Relaxed point defects in Zr2AlGe (Amm2)

Each is one defect in a periodic cell, named by the atoms that it adds and removes. Nearby atoms may have rearranged, and its site needn't be the most stable one. Unless it was free, the lattice is the bulk crystal's, which may come from another functional.

One interstitial He atom (Al4Ge4HeZr8), relaxed in LDA with the lattice free:
17
Lattice="3.8535 -7.5567 0.0316 -0.0147 9.4594 -5.1185 -0.0005 15.1132 -0.0418" pbc="T T T"
Ge 1.914 15.224 -4.271
Ge 1.902 18.988 -4.271
Ge 1.916 7.67 -4.248
Ge 1.911 11.424 -4.215
Zr 3.841 5.832 -3.583
Zr -0.01 20.88 -3.605
Zr 3.837 1.942 -3.535
Zr -0.007 17.081 -3.531
He 3.719 3.563 -2.377
Zr 1.952 7.658 -1.462
Zr 1.907 0.096 -1.437
Zr 1.866 3.866 -1.393
Zr 2.006 11.424 -1.399
Al 0.006 5.825 -0.791
Al 0.004 13.322 -0.805
Al 0.009 1.954 -0.726
Al -0.002 9.423 -0.699
